Relaxed point defects in CsHgNCl2O3 (P63/mmc)

Each is one defect in a periodic cell, named by the atoms that it adds and removes. Nearby atoms may have rearranged, and its site needn't be the most stable one. Unless it was free, the lattice is the bulk crystal's, which may come from another functional.

Si in place of one N atom (Cl12Cs6Hg6N5O18Si, charge -1), loosely relaxed in r2SCAN:
48
Lattice="8.9014 5.1392 0 0 10.2784 0 0 0 11.5011" pbc="T T T"
Cl 0.002 3.423 0.551
Cl 2.966 8.563 0.558
Cl 5.937 13.705 0.557
O 1.839 1.098 2.881
N 2.935 1.732 2.879
O 2.936 2.997 2.882
Hg 0.008 3.419 2.875
O 1.089 6.193 2.872
O 4.855 6.236 2.879
O 7.047 6.237 2.872
N 5.951 6.869 2.875
O 5.95 8.134 2.875
Hg 2.97 8.56 2.87
O 7.797 11.333 2.875
O 4.03 11.377 2.875
N 8.894 11.964 2.875
O 8.894 13.229 2.879
Hg 5.941 13.703 2.878
Cl 2.966 8.564 5.2
Cl 8.899 8.564 5.197
Cl 5.936 13.704 5.193
Cs 2.971 5.143 6.034
Cs 0.002 10.27 6.044
Cs 5.927 10.279 6.033
Cl 2.966 1.714 6.302
Cl 0.002 6.844 6.297
Cl 5.94 6.853 6.296
Hg 2.76 1.87 8.63
Si 0.003 3.422 8.624
O 4.816 3.998 8.628
O 7.004 4.106 8.626
O 1.398 4.163 8.623
Hg 6.169 6.961 8.624
O 8.854 6.983 8.625
O 2.91 7.294 8.624
N 2.976 8.557 8.624
O 4.104 9.129 8.624
O 1.917 9.247 8.625
O 7.565 9.398 8.623
Hg 8.871 11.731 8.623
O 6.003 12.436 8.623
N 5.941 13.699 8.626
Cl 2.966 1.714 10.949
Cl 0.002 6.845 10.95
Cl 5.94 6.853 10.955
Cs 2.972 5.145 11.209
Cs 0.002 10.268 11.204
Cs 5.929 10.277 11.217
